Relaxed structures: I4/mcm Fe2B(101) on F-43m BeS(110)

2 cells of Fe2B(101) on 2 of BeS(110), with [010] along [001]; the film is strained by +4.1% and −4.3% in the plane and +0.1% along its normal. The learned potential PET-MAD placed the film on the substrate, for up to three pairs of terminations. DFT then relaxed up to 6 Å on each side of the interface, with the rest of the substrate held and the rest of the film rigid, and the same atoms of each slab alone.

The interface (14 B, 22 Be, 28 Fe and 22 S atoms), relaxed in r2SCAN+rVV10:
86
Lattice="0 4.8647 0 -6.8798 0 0 0 0 43.2" pbc="T T F"
S -5.162 3.59 6.955
S -1.722 3.59 6.955
Be -3.442 4.526 7.446
Be -0.002 4.526 7.446
Be -5.158 2.434 8.705
Be -1.718 2.434 8.705
S -6.878 1.22 8.763
S -3.438 1.22 8.763
S -5.159 3.641 10.461
S -1.72 3.641 10.461
Be -6.879 4.861 10.492
Be -3.439 4.861 10.492
S -3.44 1.216 12.185
S 0 1.216 12.185
Be -5.16 2.432 12.185
Be -1.72 2.432 12.185
Be -3.44 0 13.905
Be 0 0 13.905
S -5.16 3.648 13.905
S -1.72 3.648 13.905
S -3.44 1.216 15.625
S 0 1.216 15.625
Be -5.16 2.432 15.625
Be -1.72 2.432 15.625
Be -3.44 0 17.345
Be 0 0 17.345
S -5.16 3.648 17.345
S -1.72 3.648 17.345
S -3.44 1.216 19.064
S 0 1.216 19.064
Be -5.16 2.432 19.064
Be -1.72 2.432 19.064
Be -3.442 0.007 20.797
Be -0.001 0.008 20.781
S -5.163 3.658 20.769
S -1.72 3.659 20.76
Be -5.156 2.417 22.447
Be -1.738 2.417 22.435
S -3.447 1.232 22.518
S -0.002 1.23 22.507
S -1.772 3.689 24.103
Be -0.027 4.789 24.141
S -5.08 3.645 24.158
Be -3.429 0.124 24.358
Fe -1.901 2.358 25.976
Fe -5.506 4.857 26.051
B -3.417 0.843 26.305
Fe -4.77 2.478 26.301
Fe -1.282 4.845 26.372
B -6.829 3.274 26.529
Fe -6.749 1.581 27.576
Fe -3.343 3.997 27.563
B -4.621 0.854 27.729
B -1.233 3.258 27.827
Fe -2.655 1.653 28.116
Fe -6.088 4.109 28.216
Fe -4.786 2.409 29.2
Fe -1.372 4.86 29.201
B -6.275 0.844 29.582
B -2.809 3.253 29.554
Fe -4.148 0.043 29.722
Fe -0.717 2.471 29.744
Fe -2.749 1.596 30.845
Fe -6.186 4.034 30.853
B -0.703 0.816 31.113
B -4.143 3.248 31.113
Fe -5.526 1.628 31.383
Fe -2.086 4.06 31.383
Fe -4.167 0.003 32.469
Fe -0.727 2.435 32.469
B -2.11 0.816 32.739
B -5.549 3.248 32.739
Fe -0.052 0.003 33.009
Fe -3.492 2.435 33.009
Fe -5.574 1.628 34.095
Fe -2.134 4.06 34.095
B -3.516 0.816 34.365
B -0.076 3.248 34.365
Fe -1.459 1.628 34.635
Fe -4.899 4.06 34.635
Fe -0.1 0.003 35.721
Fe -3.54 2.435 35.721
B -4.923 0.816 35.991
B -1.483 3.248 35.991
Fe -2.865 0.003 36.261
Fe -6.305 2.435 36.261

The strained slab of I4/mcm Fe2B(101) alone (14 B and 28 Fe atoms), relaxed in r2SCAN+rVV10:
42
Lattice="0 4.8647 0 -6.8798 0 0 0 0 24" pbc="T T F"
Fe -2.029 2.427 6.89
Fe -5.469 4.86 6.89
B -3.443 0.84 7.246
B -0.003 3.273 7.246
Fe -1.307 0.033 7.337
Fe -4.747 2.465 7.337
Fe -6.768 1.594 8.447
Fe -3.328 4.027 8.447
B -4.657 0.843 8.68
B -1.217 3.275 8.68
Fe -2.658 1.675 9.041
Fe -6.097 4.107 9.041
Fe -1.354 0.008 10.096
Fe -4.794 2.441 10.096
B -6.245 0.849 10.439
B -2.805 3.281 10.439
Fe -4.148 0.053 10.621
Fe -0.708 2.485 10.621
Fe -2.746 1.621 11.736
Fe -6.186 4.053 11.736
B -0.701 0.833 12
B -4.141 3.265 12
Fe -5.524 1.645 12.27
Fe -2.084 4.077 12.27
Fe -4.165 0.02 13.356
Fe -0.725 2.453 13.356
B -2.108 0.833 13.626
B -5.548 3.265 13.626
Fe -0.05 0.02 13.896
Fe -3.49 2.453 13.896
Fe -5.572 1.645 14.982
Fe -2.132 4.077 14.982
B -3.514 0.833 15.252
B -0.074 3.265 15.252
Fe -1.457 1.645 15.521
Fe -4.897 4.077 15.521
Fe -0.098 0.02 16.608
Fe -3.538 2.453 16.608
B -4.921 0.833 16.878
B -1.481 3.265 16.878
Fe -2.863 0.02 17.147
Fe -6.303 2.453 17.147
